Relaxed structures from a DFT study of these cases:
- an O vacancy near the interface of amorphous HfO2 on amorphous InGaZn4O7
- an O vacancy with added H near the interface of amorphous HfO2 on amorphous InGaZn4O7

They can include metastable forms and reference structures, such as a clean host or a free molecule. Learned potentials proposed many of the starting structures, and made any amorphous part.

A periodic cell (Ga11HHf40In11O156Zn44, charge +3), relaxed in r2SCAN:
263
Lattice="11 0 0 0 11 0 0 0 26.5684" pbc="T T T"
O 4.337 8.567 0.226
O 10.931 7.102 0.59
In 1.454 2.456 0.833
O 2.822 6.439 0.852
O 6.768 8.892 0.922
O 9.69 9.493 0.851
Zn 0.184 10.715 1.016
Zn 7.349 7.027 1.074
O 6.214 5.471 1.34
Zn 5.872 1.753 1.393
O 1.11 4.396 1.432
Zn 2.821 8.36 1.517
In 7.949 10.477 1.557
O 5.155 10.924 1.58
O 1.818 9.94 1.736
O 10.85 1.486 2.011
Zn 4.498 5.964 1.986
Zn 10.1 7.986 2.103
Zn 3.331 0.046 2.23
O 7.757 1.339 2.442
Zn 5.512 9.059 2.479
O 2.595 1.892 2.553
O 5.409 3.19 2.593
O 8.937 4.001 2.688
Zn 6.964 4.281 2.705
Zn 1.739 5.585 2.695
Ga 9.299 2.237 2.786
O 8.528 7.059 2.762
O 4.265 7.683 2.941
O 3.431 5.266 3.634
O 7.11 9.805 3.574
Zn 0.98 1.698 3.661
In 3.793 3.121 3.823
O 0.345 6.202 3.931
O 10.25 9.018 3.959
In 9.191 5.508 4.14
O 4.064 10.557 4.061
Zn 5.909 0.195 4.291
Zn 8.122 8.362 4.251
O 10.032 1.74 4.516
O 7.201 4.811 4.634
O 2.237 8.295 4.56
Ga 3.682 6.95 4.664
Zn 10.294 10.793 4.656
Ga 0.47 7.859 4.77
O 5.166 1.982 5.023
O 1.304 0.147 5.121
O 1.864 3.046 5.101
Ga 2.803 9.951 5.171
Zn 6.459 3.309 5.478
Zn 1.139 4.936 5.55
O 8.451 7.058 5.624
O 5.181 7.331 5.682
O 10.229 4.692 5.97
Zn 6.615 6.067 6.095
Zn 9.651 2.868 6.17
O 2.568 6.11 6.163
Ga 1.563 1.638 6.284
O 6.214 10.751 6.301
O 0.212 7.743 6.589
O 9.474 10.792 6.573
Zn 5.446 8.929 6.72
Zn 4.862 1.223 6.754
O 7.825 2.389 6.759
O 5.411 4.469 6.85
H 10.087 0.543 6.893
O 3.351 9.412 6.909
Ga 7.709 0.533 7.047
O 2.997 1.099 7.247
O 0.049 1.694 7.348
In 9.512 6.459 7.352
Zn 3.796 5.307 7.453
Zn 2.109 7.725 7.482
Zn 10.416 9.292 7.514
O 7.661 5.529 7.966
O 6.36 8.352 8.35
In 6.604 3.683 8.446
Ga 2.697 10.569 8.388
O 5.292 2.011 8.472
O 1.145 9.508 8.514
O 7.62 0.28 8.812
O 2.703 4.19 8.792
O 10.75 5.67 8.799
O 3.447 7.003 8.818
O 9.362 8.312 8.796
Zn 0.826 4.152 9.041
Ga 0.258 1.256 9.245
Zn 3.414 2.415 9.177
Zn 4.664 8.421 9.473
O 2.032 0.947 9.642
In 6.793 6.534 9.599
O 4.132 10.294 9.593
Zn 5.701 0.645 9.789
In 7.702 9.389 9.831
O 10.755 2.857 9.886
O 5.395 4.958 9.979
O 10.096 0.126 10.089
Zn 8.296 1.411 10.437
O 7.412 3.191 10.412
In 3.385 5.606 10.441
In 10.989 9.226 10.371
Ga 10.295 6.157 10.501
O 8.45 6.258 10.905
O 0.604 7.346 10.943
O 6.095 8.087 10.862
O 4.184 2.075 10.98
O 6.943 0.057 11.164
Zn 5.626 3.416 11.394
In 3.327 0.056 11.533
O 9.029 9.04 11.489
Zn 8.475 4.381 11.626
O 10.474 4.75 11.733
Zn 10.81 2.795 11.834
O 1.573 9.907 11.824
O 2.405 4.591 11.96
O 3.731 7.027 12.018
Zn 2.072 8.044 12.136
O 9.128 1.712 12.288
Zn 9.372 10.784 12.262
Zn 2.8 2.704 12.398
Zn 8.328 7.545 12.579
Ga 5.177 8.04 12.611
O 4.716 9.834 12.579
O 1.036 1.909 12.977
Zn 6.369 10.871 13.003
O 5.139 4.086 13.149
Zn 0.38 5.631 13.208
O 3.697 1.04 13.428
O 6.581 7.1 13.4
O 8.189 4.187 13.536
Zn 3.432 5.156 13.599
O 1.393 7.212 13.726
Zn 1.019 10.995 13.737
O 6.545 1.71 13.787
O 10.214 10.072 13.85
Ga 8.279 2.364 13.878
Zn 6.485 5.163 13.946
O 9.591 6.745 13.877
O 7.199 9.63 14.258
O 2.948 3.287 14.398
Zn 10.761 8.245 14.364
Zn 4.058 10.338 14.602
Hf 4.804 2.313 14.693
O 10.89 4.329 14.666
O 4.533 8.267 14.67
O 2.16 9.788 14.841
Hf 1.137 2.781 15.011
O 9.31 1.573 15.177
Hf 9.244 5.336 15.384
O 3.086 5.822 15.414
Hf 2.58 7.779 15.394
Hf 8.751 10.378 15.381
Hf 6.511 7.897 15.531
O 0.996 0.942 15.625
O 7.241 5.944 15.608
O 4.757 0.727 15.988
O 5.089 3.827 16.033
O 0.653 7.918 16.144
O 8.479 8.381 16.105
O 8.182 3.804 16.215
O 7.533 0.492 16.548
O 10.29 10.015 16.577
O 1.826 3.398 16.828
Hf 1.331 10.337 16.888
O 5.338 6.594 17.003
O 5.87 9.135 17.003
Hf 3.373 4.725 17.128
Hf 8.725 2.112 17.218
O 9.787 6.06 17.166
O 2.911 8.83 17.152
Hf 6.57 4.733 17.379
Hf 10.115 8.067 17.472
Hf 5.83 0.102 17.665
O 1.949 0.757 18.098
O 10.217 3.537 18.069
Hf 4.456 7.949 18.189
O 10.128 1.041 18.288
O 7.215 2.872 18.314
O 2.958 6.287 18.36
Hf 0.886 2.349 18.523
O 4.854 4.287 18.5
O 0.346 9.418 18.625
O 7.636 5.829 18.749
O 8.749 8.668 18.925
O 7.453 0.278 19.012
O 4.715 9.899 18.96
O 5.072 1.504 19.217
Hf 9.513 5.123 19.201
O 2.275 3.829 19.256
O 0.273 6.878 19.348
Hf 9.326 10.62 19.558
O 5.579 7.425 19.852
Hf 4.149 3.238 20.087
Hf 1.802 5.682 20.131
Hf 7.157 1.975 20.308
Hf 7.618 7.695 20.294
O 8.603 3.627 20.382
Hf 1.024 8.765 20.38
O 0.583 2 20.516
O 2.356 10.312 20.539
Hf 4.317 10.966 20.557
O 10.898 4.689 20.75
O 2.679 7.564 20.733
O 8.932 1.105 20.856
O 8.93 6.402 20.943
O 5.862 3.41 21.112
O 10.829 10.325 21.051
O 3.292 1.67 21.171
O 3.555 5.015 21.223
O 8.293 9.504 21.296
O 6.118 0.506 21.445
Hf 9.96 2.723 21.565
Hf 4.644 7.346 21.695
Hf 1.548 0.711 21.813
O 4.653 9.421 21.899
O 10.905 7.961 22.082
O 6.662 7.959 22.18
O 1.361 5.902 22.369
Hf 10.171 5.874 22.469
O 7.819 2.498 22.693
O 5.699 5.862 22.715
Hf 6.523 10.016 22.722
Hf 9.816 9.842 22.826
O 10.808 1.12 22.945
O 1.708 3.243 22.976
Hf 6.503 4.034 22.971
O 1.643 9.692 22.97
O 10.258 3.906 23.2
Hf 2.937 4.663 23.169
O 8.234 5.452 23.443
O 3.537 7.224 23.423
Hf 1.517 7.708 23.437
O 4.591 3.442 23.643
O 8.222 10.832 23.595
O 2.354 0.967 23.76
O 8.8 8.216 23.787
Hf 7.054 7.038 24.103
O 5.667 0.547 24.257
Hf 0.487 2.439 24.467
O 10.96 6.681 24.52
O 5.992 8.849 24.54
Hf 7.716 1.479 24.649
O 10.765 9.63 24.702
Hf 4.021 1.845 24.846
Zn 9.065 4.105 24.877
Hf 1.813 10.403 24.945
O 7.124 3.539 24.982
O 2.484 5.592 24.97
O 9.501 2.037 25.117
O 5.548 6.111 25.334
O 2.117 8.387 25.292
Hf 3.843 7.12 25.53
O 2.335 2.862 25.584
Hf 9.827 8.064 25.608
O 10.892 4.072 25.705
O 3.611 10.978 25.796
O 8.186 6.94 25.902
O 0.801 0.815 26.053
Hf 5.501 10.139 26.07
Zn 5.854 4.358 26.261
Hf 0.973 5.592 26.329
O 7.186 0.405 26.366
O 5.025 2.582 26.402

A periodic cell (Ga11HHf40In11O156Zn44, charge +3), relaxed in r2SCAN:
263
Lattice="11 0 0 0 11 0 0 0 26.5684" pbc="T T T"
O 4.372 8.585 0.217
O 10.962 7.124 0.611
In 1.456 2.489 0.829
O 2.868 6.455 0.797
O 6.812 8.916 0.906
O 9.716 9.503 0.87
Zn 0.197 10.743 1.013
Zn 7.42 7.055 1.112
O 6.256 5.508 1.321
Zn 5.924 1.765 1.393
O 1.153 4.435 1.44
Zn 2.845 8.366 1.496
In 7.981 10.5 1.576
O 5.183 10.938 1.591
O 1.836 9.944 1.7
Zn 4.519 5.971 1.934
O 10.867 1.511 1.987
Zn 3.348 0.043 2.213
Zn 10.183 8.026 2.163
O 7.798 1.371 2.432
O 2.605 1.887 2.524
Zn 5.563 9.053 2.462
O 5.444 3.228 2.553
O 8.963 4.035 2.709
Zn 6.999 4.322 2.689
Ga 9.336 2.27 2.804
Zn 1.723 5.592 2.753
O 8.576 7.111 2.788
O 4.297 7.699 2.906
Zn 1.001 1.641 3.645
O 3.473 5.284 3.569
O 7.116 9.82 3.575
In 3.815 3.129 3.763
O 0.364 6.235 3.985
O 10.331 9.027 4.003
O 4.019 10.575 4.067
In 9.202 5.543 4.179
Zn 5.871 0.169 4.289
Zn 8.216 8.448 4.298
O 10.102 1.787 4.51
O 7.193 4.885 4.616
Ga 3.751 6.939 4.609
O 2.283 8.252 4.602
Zn 10.278 10.809 4.821
Ga 0.496 7.877 4.892
O 5.191 2.004 4.971
O 1.953 3.07 5.055
O 1.305 0.166 5.165
Ga 2.787 9.939 5.189
Zn 6.499 3.329 5.403
Zn 1.098 4.901 5.521
O 8.51 7.109 5.65
O 5.195 7.345 5.689
O 10.221 4.692 5.968
O 2.658 5.946 6.104
Zn 6.646 6.098 6.125
Zn 9.671 2.834 6.185
Ga 1.597 1.699 6.258
O 6.071 10.775 6.306
O 9.158 10.711 6.365
Zn 4.836 1.31 6.717
O 0.398 7.749 6.73
Zn 5.433 8.94 6.738
O 7.795 2.434 6.759
O 5.455 4.415 6.804
Ga 7.636 0.554 6.942
O 3.284 9.354 6.944
O 3 1.085 7.235
Zn 3.722 4.875 7.304
O 0.23 2.119 7.411
In 9.556 6.646 7.406
Zn 2.335 7.459 7.351
H 0.816 8.966 7.76
Zn 9.763 9.946 7.94
O 7.649 5.578 7.95
In 6.663 3.67 8.405
O 6.271 8.334 8.396
O 0.965 9.688 8.437
Ga 2.699 10.56 8.354
O 5.238 2.071 8.464
O 7.552 0.227 8.73
Zn 0.622 3.986 8.747
O 2.586 4.143 8.741
O 10.667 5.604 8.799
O 9.289 8.339 8.832
O 3.3 7.112 8.992
Ga 0.253 1.282 9.17
Zn 3.356 2.399 9.188
Zn 5.693 0.633 9.646
O 1.993 0.897 9.623
In 6.743 6.493 9.606
Zn 4.601 8.421 9.552
O 4.106 10.313 9.589
O 10.022 0.041 9.705
O 10.659 2.792 9.935
O 5.322 4.933 9.945
In 7.55 9.362 9.888
Zn 8.312 1.359 10.407
O 7.393 3.159 10.396
In 3.294 5.572 10.403
Ga 10.289 6.068 10.517
In 10.888 9.239 10.493
O 8.421 6.223 10.916
O 6.055 8.033 10.911
O 4.075 2.128 11.004
O 0.534 7.336 10.953
O 6.849 0.085 11.096
Zn 5.586 3.422 11.354
In 3.282 0.074 11.522
O 8.966 9.033 11.468
Zn 8.448 4.337 11.619
O 10.437 4.689 11.765
O 1.561 9.861 11.771
Zn 10.76 2.714 11.857
O 2.305 4.639 11.983
O 3.738 6.944 12.103
Zn 2.073 7.996 12.097
O 9.089 1.586 12.284
Zn 2.754 2.748 12.397
Zn 8.326 7.501 12.583
O 4.651 9.803 12.559
Zn 8.934 10.623 12.558
Ga 5.159 8.026 12.663
Zn 6.165 0.023 12.924
O 1.037 1.878 12.991
O 5.129 4.13 13.117
Zn 0.489 5.546 13.158
O 3.73 1.018 13.431
O 8.201 4.151 13.542
Zn 3.469 5.235 13.549
O 6.595 7.159 13.495
O 1.403 7.189 13.713
O 6.504 1.792 13.763
Zn 0.967 10.977 13.759
Ga 8.275 2.317 13.869
Zn 6.504 5.146 13.931
O 9.57 6.71 13.885
O 7.503 9.972 13.868
O 10.272 9.999 13.87
O 2.948 3.302 14.371
Zn 10.762 8.183 14.354
Zn 4.03 10.351 14.63
Hf 4.786 2.334 14.7
O 10.92 4.315 14.666
O 4.556 8.293 14.706
O 2.15 9.778 14.853
Hf 1.153 2.768 15.016
O 9.317 1.55 15.181
Hf 9.257 5.294 15.36
O 3.132 5.833 15.408
Hf 2.554 7.772 15.399
Hf 8.765 10.352 15.407
O 7.226 5.86 15.633
O 0.998 0.938 15.654
Hf 6.425 7.758 15.65
O 4.757 0.744 16.003
O 5.091 3.833 16.038
O 0.654 7.825 16.148
O 8.374 8.403 16.058
O 8.205 3.76 16.221
O 7.528 0.465 16.55
O 10.327 9.949 16.579
O 1.853 3.389 16.825
Hf 1.345 10.341 16.915
O 5.346 6.601 17.038
O 5.844 9.136 17.021
Hf 3.386 4.722 17.116
O 9.756 6.05 17.146
Hf 8.74 2.08 17.22
O 2.897 8.832 17.162
Hf 6.597 4.671 17.403
Hf 10.136 8.037 17.487
Hf 5.826 0.103 17.678
O 1.971 0.756 18.121
O 10.228 3.521 18.072
Hf 4.422 7.963 18.233
O 10.152 1.009 18.277
O 7.222 2.844 18.317
O 2.965 6.284 18.343
Hf 0.898 2.348 18.531
O 4.858 4.278 18.498
O 0.368 9.392 18.64
O 7.639 5.799 18.748
O 8.752 8.663 18.911
O 7.461 0.272 19.02
O 4.694 9.908 18.974
O 5.083 1.504 19.229
Hf 9.526 5.122 19.197
O 2.277 3.833 19.259
O 0.254 6.852 19.309
Hf 9.331 10.611 19.572
O 5.601 7.439 19.854
Hf 4.157 3.245 20.095
Hf 1.807 5.684 20.121
Hf 7.168 1.974 20.322
Hf 7.633 7.707 20.306
O 8.615 3.629 20.378
Hf 1.048 8.782 20.401
O 0.588 2.007 20.519
O 2.367 10.323 20.56
Hf 4.329 10.98 20.577
O 2.715 7.575 20.67
O 10.907 4.692 20.756
O 8.948 1.111 20.852
O 8.942 6.405 20.937
O 5.874 3.418 21.11
O 10.842 10.335 21.059
O 3.3 1.682 21.177
O 3.56 5.019 21.216
O 8.316 9.506 21.294
O 6.134 0.515 21.457
Hf 9.966 2.733 21.574
Hf 4.663 7.36 21.7
Hf 1.555 0.727 21.826
O 4.673 9.434 21.907
O 10.918 7.964 22.086
O 6.68 7.97 22.189
O 1.38 5.924 22.354
Hf 10.183 5.883 22.466
O 7.836 2.513 22.683
O 5.711 5.872 22.703
Hf 6.541 10.025 22.739
Hf 9.843 9.852 22.848
O 10.819 1.131 22.954
O 1.716 3.247 22.968
Hf 6.518 4.05 22.97
O 1.639 9.695 22.979
O 10.272 3.921 23.208
Hf 2.946 4.668 23.163
O 8.251 5.472 23.436
O 3.546 7.259 23.409
Hf 1.52 7.709 23.465
O 4.605 3.453 23.637
O 8.245 10.854 23.59
O 2.377 0.973 23.76
O 8.813 8.244 23.809
Hf 7.079 7.05 24.116
O 5.694 0.554 24.259
Hf 0.506 2.453 24.475
O 10.966 6.694 24.535
O 6.008 8.86 24.543
Hf 7.735 1.495 24.656
O 10.783 9.639 24.721
Hf 4.044 1.861 24.854
Zn 9.093 4.126 24.889
O 2.484 5.63 24.934
O 7.152 3.558 24.974
Hf 1.836 10.417 24.956
O 9.52 2.059 25.119
O 5.566 6.113 25.316
O 2.139 8.404 25.304
Hf 3.874 7.144 25.517
O 2.362 2.883 25.581
Hf 9.84 8.081 25.643
O 10.928 4.085 25.72
O 3.636 10.996 25.801
O 8.209 6.938 25.911
O 0.82 0.837 26.042
Hf 5.532 10.157 26.078
Zn 5.891 4.373 26.267
Hf 1.007 5.623 26.338
O 7.217 0.426 26.372
O 5.069 2.59 26.392

A periodic cell (Ga11HHf40In11O156Zn44, net moment 1 μB), relaxed in r2SCAN:
263
Lattice="11 0 0 0 11 0 0 0 26.5684" pbc="T T T"
O 4.365 8.577 0.172
O 10.932 7.084 0.537
O 2.899 6.442 0.711
In 1.452 2.488 0.832
O 6.757 8.942 0.925
O 9.712 9.466 0.85
Zn 0.164 10.741 1.039
Zn 7.322 7.079 1.095
O 6.166 5.521 1.316
Zn 5.91 1.753 1.413
O 1.198 4.443 1.478
Zn 2.851 8.346 1.491
O 5.147 10.945 1.535
O 1.844 9.937 1.592
In 7.99 10.481 1.585
O 10.852 1.535 1.989
Zn 4.432 5.975 1.992
Zn 3.323 0.046 2.199
Zn 10.171 7.927 2.157
O 7.8 1.406 2.334
O 2.607 1.872 2.484
O 5.393 3.221 2.54
Zn 5.515 9.103 2.522
O 8.901 4.097 2.641
Zn 6.928 4.328 2.689
Ga 9.306 2.334 2.766
O 8.437 7.215 2.751
O 4.229 7.735 2.917
Zn 1.552 5.478 2.98
O 3.379 5.332 3.615
O 0.125 6.575 3.592
O 7.061 9.908 3.573
Zn 0.995 1.717 3.659
In 3.804 3.136 3.782
O 10.226 9.201 3.931
O 4.018 10.595 4.049
In 9.071 5.666 4.093
Zn 8.2 8.575 4.334
Zn 5.858 0.221 4.387
O 10.036 1.897 4.488
O 7.11 4.877 4.602
O 2.202 8.359 4.597
Ga 3.604 6.991 4.671
Ga 0.402 7.999 4.754
Zn 10.208 10.95 4.801
O 1.997 3.076 4.921
O 5.164 2.021 5.038
O 1.287 0.274 5.207
Ga 2.767 10.027 5.207
Zn 6.459 3.355 5.506
O 8.315 7.178 5.64
O 5.081 7.37 5.711
O 10.127 4.948 5.801
Zn 1.09 4.714 5.903
Zn 9.625 3.05 6.123
Zn 6.556 6.13 6.097
O 2.462 6.085 6.2
Ga 1.613 1.814 6.296
O 9.206 10.55 6.378
O 6.151 10.817 6.383
O 0.147 7.861 6.562
Zn 5.435 8.976 6.729
Zn 4.834 1.288 6.796
O 7.838 2.435 6.762
O 5.38 4.499 6.875
O 3.344 9.487 6.918
Ga 7.791 0.523 7.007
O 0.433 2.993 7.028
O 2.958 1.178 7.347
In 9.485 6.576 7.319
Zn 3.747 5.31 7.49
Zn 2.028 7.724 7.512
Zn 10.402 9.5 7.485
H 0.073 0.571 7.801
O 7.652 5.554 7.955
In 6.624 3.68 8.432
O 6.375 8.362 8.354
Ga 2.68 10.553 8.423
O 5.273 2.037 8.536
O 1.221 9.351 8.593
O 10.703 5.602 8.73
O 7.701 0.312 8.813
Zn 0.66 3.931 8.766
O 3.42 6.994 8.833
O 9.43 8.375 8.798
O 2.632 4.194 8.868
Zn 3.356 2.412 9.209
Ga 0.23 1.012 9.308
Zn 4.659 8.397 9.433
In 6.766 6.496 9.605
O 4.167 10.282 9.593
Zn 5.755 0.571 9.684
O 2.042 0.854 9.766
O 10.668 2.651 9.835
In 7.739 9.375 9.813
O 5.335 4.957 10.013
O 7.378 3.183 10.438
In 3.275 5.574 10.441
In 10.971 9.033 10.363
O 10.148 10.971 10.37
Zn 8.281 1.414 10.45
Ga 10.309 5.992 10.459
O 8.457 6.184 10.889
O 6.062 8.045 10.857
O 4.082 2.136 11.046
O 0.622 7.173 10.994
O 6.925 0.02 11.141
Zn 5.574 3.422 11.359
In 3.323 0.038 11.518
O 8.979 8.929 11.522
Zn 8.45 4.327 11.647
O 10.444 4.618 11.72
Zn 10.787 2.666 11.766
O 1.592 9.823 11.881
O 2.291 4.633 12.077
O 3.728 6.918 12.11
Zn 2.09 7.987 12.175
Zn 9.422 10.705 12.24
O 9.092 1.66 12.311
Zn 2.747 2.711 12.402
Zn 8.311 7.439 12.552
Ga 5.179 7.992 12.564
O 4.698 9.778 12.59
O 1.02 1.859 12.983
Zn 6.368 10.818 12.971
Zn 0.585 5.467 13.082
O 5.145 4.047 13.173
O 6.555 7.067 13.416
O 3.699 0.978 13.46
O 8.191 4.151 13.573
Zn 3.496 5.166 13.607
Zn 1.041 10.916 13.696
O 6.542 1.652 13.81
O 1.381 7.156 13.764
Ga 8.269 2.319 13.876
O 9.545 6.705 13.891
O 10.213 10.02 13.874
Zn 6.486 5.128 13.965
Zn 10.743 8.165 14.324
O 7.153 9.613 14.296
O 2.948 3.249 14.4
O 10.932 4.304 14.646
Zn 4.068 10.295 14.595
Hf 4.799 2.268 14.683
O 4.514 8.24 14.728
O 2.17 9.759 14.87
Hf 1.137 2.728 14.994
O 9.31 1.556 15.19
Hf 9.272 5.291 15.339
O 3.096 5.79 15.436
Hf 2.574 7.747 15.409
Hf 8.74 10.357 15.368
Hf 6.503 7.871 15.526
O 0.977 0.894 15.619
O 7.252 5.92 15.616
O 4.756 0.708 16.018
O 5.095 3.79 16.043
O 8.465 8.371 16.112
O 8.191 3.786 16.237
O 0.637 7.965 16.151
O 7.529 0.48 16.55
O 10.24 10.024 16.623
O 1.835 3.342 16.823
Hf 1.3 10.295 16.867
O 5.356 6.569 17.019
O 5.871 9.109 17.019
Hf 3.385 4.668 17.119
O 9.804 6.042 17.133
Hf 8.726 2.088 17.222
O 2.892 8.786 17.184
Hf 6.589 4.724 17.374
Hf 10.084 8.049 17.456
Hf 5.834 0.078 17.664
O 1.936 0.706 18.093
O 10.241 3.526 18.067
Hf 4.456 7.928 18.191
O 10.136 1.041 18.304
O 7.226 2.858 18.328
O 2.962 6.238 18.342
Hf 0.898 2.313 18.517
O 4.872 4.27 18.506
O 0.319 9.391 18.642
O 7.665 5.815 18.75
O 8.738 8.653 18.923
O 7.472 0.269 19.015
O 4.715 9.88 18.968
O 5.077 1.486 19.214
O 2.294 3.795 19.248
Hf 9.548 5.112 19.189
O 0.274 6.838 19.339
Hf 9.342 10.6 19.56
O 5.604 7.411 19.84
Hf 4.171 3.222 20.086
Hf 1.823 5.661 20.106
Hf 7.184 1.97 20.313
Hf 7.635 7.676 20.296
O 8.628 3.621 20.379
Hf 1.043 8.752 20.374
O 0.606 1.984 20.518
O 2.371 10.297 20.55
Hf 4.332 10.956 20.56
O 10.919 4.662 20.745
O 2.719 7.556 20.662
O 8.959 1.101 20.853
O 8.953 6.39 20.946
O 5.88 3.397 21.114
O 10.852 10.32 21.053
O 3.309 1.656 21.181
O 3.568 4.998 21.205
O 8.32 9.496 21.289
O 6.138 0.5 21.438
Hf 9.986 2.722 21.567
Hf 4.663 7.347 21.68
Hf 1.561 0.698 21.827
O 4.677 9.421 21.896
O 10.933 7.96 22.067
O 6.679 7.963 22.169
O 1.385 5.908 22.331
Hf 10.194 5.873 22.475
O 7.838 2.506 22.678
O 5.728 5.856 22.66
Hf 6.553 10.018 22.724
Hf 9.845 9.837 22.834
O 10.821 1.122 22.944
O 1.718 3.234 22.959
Hf 6.525 4.037 22.977
O 1.648 9.691 22.989
Hf 2.945 4.654 23.149
O 10.281 3.911 23.206
O 8.255 5.453 23.447
O 3.554 7.245 23.387
Hf 1.526 7.691 23.451
O 4.607 3.447 23.633
O 8.252 10.848 23.575
O 2.348 0.971 23.772
O 8.818 8.222 23.773
Hf 7.077 7.045 24.095
O 5.701 0.558 24.236
Hf 0.52 2.431 24.476
O 10.953 6.68 24.484
O 6.028 8.859 24.522
Hf 7.735 1.477 24.661
O 10.77 9.631 24.711
Hf 4.046 1.847 24.849
Zn 9.111 4.103 24.893
O 2.459 5.627 24.888
O 7.158 3.546 24.982
Hf 1.826 10.4 24.975
O 9.525 2.054 25.106
O 5.567 6.088 25.272
O 2.127 8.381 25.286
Hf 3.877 7.125 25.503
O 2.376 2.879 25.584
Hf 9.831 8.067 25.629
O 10.955 4.063 25.734
O 3.639 10.983 25.765
O 8.168 6.974 25.905
O 0.806 0.834 26.038
Hf 5.534 10.146 26.08
O 7.251 0.371 26.336
Zn 5.882 4.365 26.275
O 5.088 2.563 26.375
Hf 1.045 5.607 26.369
